Relaxed structures: Fm-3m Pt(111) on R-3 Mo3Te4(10-11)

15 cells of Pt(111) on 2 of Mo3Te4(10-11), with [31-4] along [10-1-2]; the film is strained by +3.2% and −2.6% in the plane and −0.3% along its normal. The learned potential PET-MAD placed the film on the substrate, for up to three pairs of terminations. DFT then relaxed up to 6 Å on each side of the interface, with the rest of the substrate held and the rest of the film rigid, and the same atoms of each slab alone.

The interface (Mo24Pt90Te32), relaxed in r2SCAN+rVV10:
146
Lattice="6.804 7.1072 0 -7.424 7.1072 0 0 0 40.32" pbc="T T F"
Te 1.166 3.732 7.395
Te 0.857 10.839 7.395
Te -2.287 5.024 8.071
Te -2.597 12.132 8.071
Te -5.303 7.386 8.367
Te 1.811 7.386 8.367
Mo -3.949 9.795 8.401
Mo 3.165 9.795 8.401
Te -1.713 8.436 9.235
Te 5.401 8.436 9.235
Mo -4.618 4.835 9.55
Mo 2.496 4.835 9.55
Mo 1.144 2.504 9.841
Mo 0.835 9.611 9.841
Mo -2.385 3.69 10.463
Mo -2.696 10.797 10.463
Mo -4.072 8.406 10.711
Mo 3.042 8.406 10.711
Te 0.175 4.846 11.008
Te -0.135 11.954 11.008
Te -3.387 5.874 11.854
Te 3.727 5.874 11.854
Mo 2.414 3.473 11.96
Mo 2.104 10.58 11.96
Te 1.057 1.104 12.184
Te 0.747 8.211 12.184
Te -2.3 2.337 12.84
Te -2.61 9.444 12.84
Te 1.37 4.123 14.515
Te 1.06 11.23 14.515
Te -2.296 12.458 15.139
Te -1.984 5.343 15.156
Mo -3.644 10.086 15.388
Mo 3.453 10.081 15.42
Te -4.985 7.681 15.476
Te 2.157 7.663 15.547
Te -1.349 8.74 16.183
Te -1.075 1.666 16.261
Mo 2.859 5.118 16.711
Mo -4.296 5.151 16.66
Mo 1.499 2.795 16.9
Mo 1.19 9.899 16.924
Mo -2.014 3.995 17.501
Mo -2.275 11.05 17.461
Mo -3.661 8.668 17.701
Mo 3.431 8.692 17.778
Te 0.25 12.221 18.171
Te 0.588 5.032 18.262
Te 4.322 6.148 18.905
Te -2.898 6.228 18.93
Mo 2.843 3.684 19.093
Te -5.964 8.308 19.098
Mo 2.454 10.981 19.113
Te 1.211 8.337 19.276
Te -1.965 9.611 19.668
Te -1.929 2.621 19.768
Pt -5.556 5.327 21.418
Pt 1.585 4.076 21.49
Pt 3.891 5.473 21.452
Pt -3.22 6.723 21.553
Pt 1.473 6.843 21.606
Pt -5.619 8.128 21.633
Pt 1.353 9.673 21.555
Pt -3.149 3.991 21.669
Pt -0.784 5.379 21.691
Pt 6.292 6.748 21.669
Pt -0.975 8.214 21.712
Pt 3.847 8.192 21.745
Pt -3.523 9.782 21.676
Pt -1.086 11.126 21.677
Pt -0.489 2.47 21.821
Pt 3.205 4.008 23.888
Pt -3.942 5.333 23.875
Pt 0.812 5.378 23.918
Pt -6.325 6.73 23.91
Pt -1.625 6.775 23.932
Pt 3.124 6.799 23.924
Pt -4.029 8.179 23.878
Pt 0.687 8.224 23.931
Pt 0.563 11.031 23.866
Pt -1.892 12.473 23.919
Pt 0.997 2.506 23.968
Pt -1.489 3.92 23.96
Pt 5.483 8.167 24.004
Pt -1.776 9.649 23.952
Pt 3.002 9.616 23.954
Pt 2.407 5.35 26.15
Pt -4.748 6.745 26.141
Pt 2.167 11.027 26.146
Pt 0.268 1.054 26.188
Pt -2.188 2.49 26.181
Pt 0.128 3.911 26.171
Pt -2.331 5.336 26.151
Pt 4.727 6.747 26.174
Pt -0.024 6.768 26.176
Pt -2.447 8.178 26.156
Pt 2.29 8.185 26.176
Pt -4.845 9.594 26.157
Pt -0.14 9.612 26.163
Pt -2.583 11.039 26.151
Pt -0.26 12.432 26.154
Pt -0.604 2.473 28.387
Pt -3.037 3.894 28.387
Pt 1.706 3.894 28.387
Pt -5.471 5.316 28.387
Pt -0.728 5.316 28.387
Pt 4.015 5.316 28.387
Pt -3.161 6.737 28.387
Pt 1.581 6.737 28.387
Pt 6.324 6.737 28.387
Pt -5.594 8.158 28.387
Pt -0.852 8.158 28.387
Pt 3.891 8.158 28.387
Pt -3.285 9.58 28.387
Pt 1.457 9.58 28.387
Pt -0.976 11.001 28.387
Pt 0.989 2.459 30.626
Pt -1.444 3.881 30.626
Pt 3.298 3.881 30.626
Pt -3.878 5.302 30.626
Pt 0.865 5.302 30.626
Pt -6.311 6.724 30.626
Pt -1.568 6.724 30.626
Pt 3.174 6.724 30.626
Pt -4.002 8.145 30.626
Pt 0.741 8.145 30.626
Pt 5.484 8.145 30.626
Pt -1.692 9.566 30.626
Pt 3.05 9.566 30.626
Pt 0.617 10.988 30.626
Pt -1.816 12.409 30.626
Pt 0.268 1.029 32.905
Pt -2.165 2.451 32.905
Pt 0.144 3.872 32.905
Pt -2.289 5.293 32.905
Pt 2.454 5.293 32.905
Pt -4.722 6.715 32.905
Pt 0.02 6.715 32.905
Pt 4.763 6.715 32.905
Pt -2.413 8.136 32.905
Pt 2.33 8.136 32.905
Pt -4.846 9.558 32.905
Pt -0.104 9.558 32.905
Pt -2.537 10.979 32.905
Pt 2.206 10.979 32.905
Pt -0.228 12.401 32.905

The strained slab of Fm-3m Pt(111) alone (Pt90), relaxed in r2SCAN+rVV10:
90
Lattice="6.804 7.1072 0 -7.424 7.1072 0 0 0 25.6" pbc="T T F"
Pt -0.663 2.6 7.207
Pt -3.096 4.021 7.207
Pt 1.647 4.021 7.207
Pt -5.529 5.443 7.207
Pt -0.786 5.443 7.207
Pt 3.955 5.444 7.207
Pt -3.22 6.864 7.207
Pt 1.522 6.865 7.207
Pt 6.266 6.864 7.207
Pt -5.654 8.286 7.207
Pt -0.911 8.286 7.207
Pt 3.832 8.285 7.207
Pt -3.344 9.707 7.207
Pt 1.399 9.707 7.206
Pt -1.034 11.127 7.207
Pt 0.965 2.562 9.475
Pt -1.469 3.983 9.475
Pt 3.274 3.983 9.475
Pt -3.902 5.404 9.475
Pt 0.841 5.404 9.475
Pt -6.335 6.826 9.475
Pt -1.593 6.826 9.475
Pt 3.15 6.826 9.476
Pt -4.026 8.247 9.475
Pt 0.716 8.248 9.475
Pt 5.459 8.247 9.475
Pt -1.717 9.669 9.475
Pt 3.026 9.669 9.475
Pt 0.592 11.09 9.475
Pt -1.841 12.512 9.475
Pt 0.257 1.105 11.698
Pt -2.176 2.526 11.698
Pt 0.133 3.948 11.698
Pt -2.3 5.369 11.698
Pt 2.442 5.369 11.698
Pt -4.734 6.79 11.698
Pt 0.009 6.79 11.698
Pt 4.752 6.791 11.698
Pt -2.424 8.212 11.698
Pt 2.318 8.212 11.698
Pt -4.857 9.633 11.698
Pt -0.115 9.633 11.698
Pt -2.548 11.055 11.698
Pt 2.194 11.055 11.698
Pt -0.239 12.476 11.698
Pt -0.574 2.498 13.918
Pt -3.007 3.92 13.918
Pt 1.735 3.92 13.918
Pt -5.441 5.341 13.918
Pt -0.698 5.341 13.918
Pt 4.045 5.341 13.918
Pt -3.131 6.763 13.918
Pt 1.611 6.763 13.918
Pt 6.354 6.763 13.918
Pt -5.565 8.184 13.918
Pt -0.822 8.184 13.918
Pt 3.921 8.184 13.918
Pt -3.255 9.606 13.918
Pt 1.487 9.606 13.918
Pt -0.946 11.027 13.918
Pt 1.019 2.485 16.156
Pt -1.415 3.906 16.156
Pt 3.328 3.906 16.156
Pt -3.848 5.328 16.156
Pt 0.895 5.328 16.156
Pt -6.281 6.749 16.156
Pt -1.539 6.749 16.156
Pt 3.204 6.749 16.156
Pt -3.972 8.171 16.156
Pt 0.771 8.171 16.156
Pt 5.513 8.171 16.156
Pt -1.663 9.592 16.156
Pt 3.08 9.592 16.156
Pt 0.647 11.014 16.156
Pt -1.786 12.435 16.156
Pt 0.298 1.055 18.435
Pt -2.135 2.476 18.435
Pt 0.174 3.898 18.435
Pt -2.259 5.319 18.435
Pt 2.483 5.319 18.435
Pt -4.693 6.741 18.435
Pt 0.05 6.741 18.435
Pt 4.793 6.741 18.435
Pt -2.383 8.162 18.435
Pt 2.359 8.162 18.435
Pt -4.817 9.584 18.435
Pt -0.074 9.584 18.435
Pt -2.507 11.005 18.435
Pt 2.235 11.005 18.435
Pt -0.198 12.427 18.435
